Relaxed surfaces of Ba4In6O13 (Iba2)

Miller indices refer to the conventional cell with roughly a = 12.0 Å, b = 21.4 Å, c = 5.9 Å. A slab's termination, or an adsorbate's site, needn't be the most stable one. Unless it was free, the lattice is the bulk crystal's, which may come from another functional.

A (100) slab (16 Ba, 24 In and 52 O atoms), relaxed in r2SCAN+rVV10:
92
Lattice="5.7981 0 0 0 20.9364 0 0 0 27.631" pbc="T T F"
O 1.171 5.141 8.184
O 4.088 15.86 8.197
O 1.678 20.245 8.648
O 0.868 9.705 8.726
O 3.785 11.277 8.718
Ba 2.973 13.804 9.133
Ba 0.039 7.227 9.195
In 2.86 9.542 9.202
In 5.777 11.473 9.204
O 0.275 13.477 9.249
In 2.768 5.344 9.342
O 3.131 7.52 9.276
In 5.679 15.707 9.399
Ba 2.935 17.811 9.39
Ba 0.013 3.278 9.49
O 3.124 2.746 9.645
In 2.634 0.803 9.655
O 5.71 17.98 9.832
In 0.07 19.986 9.941
O 4.451 5.241 10.499
O 1.629 15.734 10.491
O 3.881 20.329 10.643
O 0.737 0.925 10.694
O 1.528 5.426 11.045
O 4.479 15.402 11.092
O 3.453 9.757 11.252
O 0.556 11.194 11.263
O 5.756 7.709 12.182
Ba 2.852 3.506 12.346
In 5.697 5.409 12.314
Ba 2.748 7.339 12.307
In 5.372 9.693 12.292
In 2.469 11.23 12.319
In 2.825 15.551 12.275
O 2.856 13.209 12.366
Ba 5.693 13.604 12.368
Ba 5.75 17.405 12.422
O 2.968 17.875 12.355
O 5.759 3.175 12.451
In 5.712 1.096 12.619
In 2.914 19.912 12.611
O 0.726 19.98 12.832
O 3.571 0.986 12.956
O 4.095 5.539 13.612
O 1.275 15.488 13.641
O 1.161 10.402 13.804
O 4.06 10.402 13.827
O 1.196 5.539 14.019
O 4.174 15.488 13.99
O 0.672 0.986 14.675
O 3.626 19.98 14.799
In 2.813 1.096 15.012
In 0.015 19.912 15.02
O 2.86 3.175 15.18
Ba 2.851 17.405 15.209
Ba 5.751 3.506 15.285
In 2.798 5.409 15.317
Ba 5.647 7.339 15.324
In 2.473 9.693 15.339
In 5.368 11.23 15.312
O 5.755 13.209 15.265
Ba 2.794 13.604 15.263
O 0.069 17.875 15.276
O 2.857 7.709 15.449
In 5.724 15.551 15.356
O 0.554 9.757 16.379
O 3.455 11.194 16.368
O 1.58 15.402 16.539
O 4.427 5.426 16.586
O 3.636 0.925 16.937
O 0.982 20.329 16.988
O 1.552 5.241 17.132
O 4.528 15.734 17.14
In 2.969 19.986 17.69
O 2.811 17.98 17.799
In 5.534 0.803 17.976
O 0.225 2.746 17.986
Ba 2.912 3.278 18.141
In 2.78 15.707 18.232
Ba 0.036 17.811 18.241
In 5.668 5.344 18.289
Ba 2.938 7.227 18.436
O 0.232 7.52 18.355
In 5.759 9.542 18.43
In 2.878 11.473 18.427
O 3.174 13.477 18.382
Ba 0.074 13.804 18.498
O 3.767 9.705 18.905
O 0.886 11.277 18.913
O 4.578 20.245 18.983
O 4.07 5.141 19.447
O 1.189 15.86 19.434

A (100) slab (16 Ba, 24 In and 52 O atoms), relaxed in r2SCAN+rVV10 with the first 38 atoms held:
92
Lattice="5.7981 0 0 0 20.9364 0 0 0 27.709" pbc="T T F"
Ba 2.873 7.209 12.301
O 0.038 7.699 12.292
In 5.46 9.695 12.333
In 2.56 11.241 12.333
O 2.937 13.237 12.292
Ba 5.772 13.728 12.301
Ba 2.909 3.434 12.396
In 0.005 5.3 12.387
In 2.904 15.636 12.387
Ba 0.01 17.503 12.396
O 0.112 3.047 12.467
O 3.011 17.89 12.467
In 5.792 1.001 12.601
In 2.893 19.936 12.601
O 3.656 0.957 12.937
O 0.757 19.979 12.937
O 4.316 5.438 13.816
O 1.417 15.498 13.816
O 1.417 5.438 13.894
O 1.243 10.468 13.855
O 4.142 10.468 13.855
O 4.316 15.498 13.894
O 0.757 0.957 14.772
O 3.656 19.979 14.772
In 2.893 1.001 15.108
In 5.792 19.936 15.108
O 3.011 3.047 15.242
O 0.112 17.89 15.242
Ba 0.01 3.434 15.313
In 2.904 5.3 15.322
In 0.005 15.636 15.322
Ba 2.909 17.503 15.313
Ba 5.772 7.209 15.408
O 2.937 7.699 15.417
In 2.56 9.695 15.376
In 5.46 11.241 15.376
O 0.038 13.237 15.417
Ba 2.873 13.728 15.408
O 4.627 5.154 8.172
O 4.058 15.844 8.211
O 1.631 20.279 8.488
O 0.797 9.703 8.746
O 3.719 11.278 8.84
Ba 5.746 7.225 9.304
In 2.769 9.546 9.308
In 5.729 11.472 9.26
O 0.229 13.484 9.344
Ba 2.954 13.805 9.295
In 3.036 5.313 9.352
O 2.938 7.509 9.417
In 5.672 15.719 9.395
Ba 2.908 17.757 9.403
Ba 5.703 3.275 9.517
In 2.58 0.769 9.603
O 3.065 2.712 9.694
In 5.788 19.984 9.719
O 5.752 17.978 9.771
O 0.688 0.812 10.635
O 1.355 5.255 10.557
O 1.565 15.75 10.626
O 3.82 20.261 10.552
O 4.275 5.271 11.035
O 4.445 15.522 11.063
O 3.506 9.691 11.321
O 0.628 11.193 11.28
O 0.607 9.691 16.388
O 3.527 11.193 16.429
O 1.546 15.522 16.646
O 1.376 5.271 16.674
O 3.588 0.812 17.074
O 4.464 15.75 17.083
O 4.255 5.255 17.152
O 0.921 20.261 17.157
O 2.853 17.978 17.938
O 0.166 2.712 18.015
In 2.889 19.984 17.99
In 5.479 0.769 18.106
Ba 2.804 3.275 18.192
O 0.039 7.509 18.292
In 2.773 15.719 18.314
Ba 0.009 17.757 18.306
In 0.137 5.313 18.357
Ba 2.847 7.225 18.405
In 5.668 9.546 18.401
In 2.83 11.472 18.449
O 3.128 13.484 18.365
Ba 0.055 13.805 18.414
O 0.82 11.278 18.869
O 3.696 9.703 18.963
O 4.53 20.279 19.221
O 1.728 5.154 19.537
O 1.159 15.844 19.498

A (211) slab (24 Ba, 36 In and 78 O atoms), relaxed in r2SCAN+rVV10 with the first 46 atoms held:
138
Lattice="12.3686 0 0 -3.9921 14.2926 0 0 0 27.597" pbc="T T F"
O -0.229 6.162 11.969
O 1.652 9.927 11.962
O 9.966 2.497 12.083
In 1.353 4.896 12.121
O 3.659 13.401 12.088
In 11.587 1.276 12.18
In 3.42 8.906 12.184
O 3.376 5.388 12.349
O 0.971 2.791 12.392
In 5.298 12.232 12.494
O 5.416 8.633 12.867
Ba 4.855 3.124 13.1
Ba 7.079 6.605 13.197
Ba 9.153 10.156 13.224
Ba -1.303 13.761 13.203
O 5.25 0.393 13.517
O -0.676 11.092 13.546
O 7.594 3.893 13.567
O 9.784 7.337 13.597
O 6.973 11.591 13.639
O 0.208 0.585 13.891
Ba 8.013 1.224 13.923
Ba 0.017 8.311 13.866
Ba 1.946 11.965 13.895
Ba 10.22 4.656 13.969
O 2.804 8.075 14.093
O 1.65 4.745 14.423
In 1.206 2.463 14.511
In 3.341 6.083 14.452
O 4.476 11.537 14.527
In 5.793 9.867 14.603
In 7.672 13.194 14.913
O 5.138 5.369 15.075
O 2.964 1.704 15.189
O 7.489 8.859 15.175
O 10.025 0.202 15.298
O -2.873 12.332 15.301
O 5.967 2.389 15.495
In 5.032 0.544 15.567
O -0.364 3.273 15.635
In 7.116 4.105 15.582
O 8.178 5.892 15.586
In 9.332 7.625 15.592
O -1.868 9.333 15.574
In -0.953 11.186 15.608
O 0.087 12.986 15.607
O 0.522 5.951 8.011
O 2.568 9.576 8.17
In 2.179 5.061 8.413
O 4.629 12.887 8.363
O 2.095 1.511 8.508
In 0.146 0.912 8.576
O 8.229 13.12 8.565
In 6.362 12.186 8.735
O 10.911 2.017 8.772
O 4.134 5.029 8.76
In 4.078 8.68 8.898
Ba 5.612 2.732 9.197
Ba -0.559 13.485 9.187
O 5.891 0.105 9.345
Ba 7.841 6.188 9.251
Ba -2.617 9.771 9.331
O -0.23 10.823 9.326
O 8.111 3.568 9.351
O 10.237 7.196 9.363
O 5.8 7.915 9.489
Ba 0.559 8.182 9.507
Ba 11.055 4.482 9.551
Ba 2.594 11.788 9.654
Ba 8.76 0.921 9.751
O 7.377 10.922 9.959
O 1.489 4.12 10.129
O 3.15 7.599 10.495
In 2.071 2.171 10.568
In 4.447 5.969 10.635
O 0.659 0.556 10.754
In 8.377 12.788 10.763
In 6.407 9.324 11.023
O 3.914 1.581 11.104
O 6.168 5.049 11.103
O 4.658 10.533 11.055
O -2.296 11.9 11.249
O 8.186 8.383 11.265
O 9.161 5.403 11.421
O 0.582 12.795 11.409
O 6.592 13.621 11.396
In 5.77 0.204 11.483
O 6.814 2.009 11.463
In 8.037 3.684 11.486
In 10.179 7.201 11.52
O -1.229 9.041 11.469
In -0.247 10.885 11.469
O -1.163 6.39 15.97
O 1.065 10.079 15.986
O 2.935 13.854 16.029
O 8.878 2.979 16.121
In 2.653 8.789 16.164
O 4.726 9.088 16.247
O 2.373 6.669 16.327
In 0.538 5.307 16.36
In 4.769 12.938 16.386
In 10.561 1.882 16.596
O 6.759 12.224 16.683
Ba 4.033 3.432 17.135
Ba 6.192 7.011 17.056
Ba 8.49 10.468 17.22
Ba -1.807 14.017 17.232
O -0.087 0.825 17.287
O 1.712 4.153 17.583
O 6.802 4.291 17.737
O 4.787 0.672 17.758
O 9.054 7.748 17.768
O -1.128 11.275 17.795
Ba 1.456 12.234 17.887
O 9.411 0.218 18.022
Ba 7.295 1.626 17.981
Ba 9.486 5.075 17.986
Ba -0.713 8.555 17.986
O 3.967 11.708 17.955
In 4.663 9.853 18.266
In 7.185 13.602 18.294
In 0.552 2.658 18.393
O 10.949 3.062 18.436
O 2.914 8.661 18.36
O 0.482 6.466 18.496
In 2.486 6.501 18.489
O 4.347 5.733 18.764
O 6.525 9.211 18.784
O 8.746 12.609 19.031
O 2.219 1.742 19.091
In 5.967 4.753 19.591
In 8.162 8.224 19.608
In 4.017 1.051 19.68
In -1.914 11.707 19.692
O 5.358 2.719 19.809
O 7.451 6.254 19.828
O -2.682 9.71 19.836
O -0.449 13.245 19.862

A (100) slab (24 Ba, 36 In and 78 O atoms), relaxed in r2SCAN+rVV10 with the first 56 atoms held:
138
Lattice="5.7981 0 0 0 20.9364 0 0 0 33.5465" pbc="T T F"
O 3.656 0.957 12.898
O 0.757 19.979 12.898
O 4.316 5.438 13.776
O 1.243 10.468 13.816
O 4.142 10.468 13.816
O 1.417 15.498 13.776
O 1.417 5.438 13.855
O 4.316 15.498 13.855
O 0.757 0.957 14.733
O 3.656 19.979 14.733
In 2.893 1.001 15.069
In 5.792 19.936 15.069
O 3.011 3.047 15.203
O 0.112 17.89 15.203
Ba 0.01 3.434 15.274
In 2.904 5.3 15.283
In 2.56 9.695 15.337
In 5.46 11.241 15.337
In 0.005 15.636 15.283
Ba 2.909 17.503 15.274
Ba 5.772 7.209 15.369
O 2.937 7.699 15.378
O 0.038 13.237 15.378
Ba 2.873 13.728 15.369
O 0.627 9.729 16.417
O 3.526 11.207 16.417
O 1.461 5.181 16.78
O 4.36 5.287 16.767
O 1.461 15.649 16.767
O 4.36 15.755 16.78
O 3.526 0.739 17.13
O 0.627 20.197 17.13
In 5.46 0.773 18.209
O 0.038 2.769 18.169
Ba 2.873 3.26 18.177
Ba 5.772 17.677 18.177
O 2.937 18.167 18.169
In 2.56 20.164 18.209
In 0.005 5.168 18.263
Ba 2.909 7.035 18.272
O 0.112 7.422 18.344
O 3.011 13.515 18.344
Ba 0.01 13.902 18.272
In 2.904 15.768 18.263
In 5.792 9.468 18.478
In 2.893 11.469 18.478
O 3.656 9.511 18.814
O 0.757 11.425 18.814
O 1.243 0 19.731
O 4.142 0 19.731
O 4.316 5.03 19.692
O 1.417 15.906 19.692
O 1.417 5.03 19.77
O 4.316 15.906 19.77
O 0.757 9.511 20.648
O 3.656 11.425 20.648
O 1.252 5.109 8.162
O 4.14 15.846 8.177
O 1.727 20.258 8.566
O 0.948 9.679 8.756
O 3.856 11.257 8.773
Ba 0.13 7.195 9.199
In 2.94 9.51 9.239
In 0.058 11.454 9.223
Ba 3.041 13.79 9.169
In 2.852 5.312 9.326
O 3.231 7.487 9.263
O 0.349 13.462 9.253
In 5.738 15.693 9.377
Ba 2.989 17.783 9.378
Ba 0.097 3.258 9.501
In 2.701 0.785 9.61
O 3.191 2.733 9.628
O 5.797 17.967 9.792
In 0.118 19.98 9.844
O 1.653 15.72 10.544
O 4.502 5.217 10.551
O 3.934 20.286 10.564
O 0.825 0.868 10.686
O 1.585 5.404 10.99
O 4.515 15.397 11.039
O 3.5 9.709 11.299
O 0.614 11.189 11.282
Ba 2.935 3.459 12.339
In 5.794 5.363 12.31
Ba 2.864 7.258 12.339
O 0.033 7.688 12.256
In 5.45 9.679 12.321
In 2.552 11.247 12.319
In 2.894 15.56 12.286
O 0.053 3.122 12.433
O 2.911 13.23 12.355
Ba 5.77 13.633 12.359
Ba 0.023 17.417 12.391
O 3.008 17.88 12.356
In 5.79 1.051 12.618
In 2.945 19.919 12.57
In 5.79 11.519 20.929
In 2.945 9.45 20.977
O 0.053 13.59 21.114
In 2.552 0.779 21.228
O 2.911 2.762 21.191
Ba 5.77 3.165 21.188
Ba 0.023 6.949 21.156
O 3.008 7.412 21.191
Ba 2.935 13.928 21.207
In 5.794 15.832 21.237
Ba 2.864 17.726 21.208
In 5.45 20.147 21.225
In 2.894 5.092 21.26
O 0.033 18.156 21.29
O 3.5 20.177 22.247
O 0.614 0.721 22.265
O 4.515 4.929 22.508
O 1.585 15.872 22.556
O 0.825 11.336 22.861
O 1.653 5.252 23.003
O 3.934 9.818 22.983
O 4.502 15.686 22.995
In 0.118 9.512 23.702
O 5.797 7.499 23.754
In 2.701 11.254 23.936
O 3.191 13.201 23.919
Ba 0.097 13.727 24.045
In 5.738 5.225 24.169
Ba 2.989 7.315 24.169
In 2.852 15.781 24.22
In 0.058 0.986 24.324
O 0.349 2.994 24.293
Ba 0.13 17.663 24.348
O 3.231 17.955 24.283
In 2.94 19.978 24.308
Ba 3.041 3.321 24.378
O 3.856 0.789 24.773
O 0.948 20.148 24.79
O 1.727 9.79 24.98
O 4.14 5.378 25.369
O 1.252 15.577 25.385
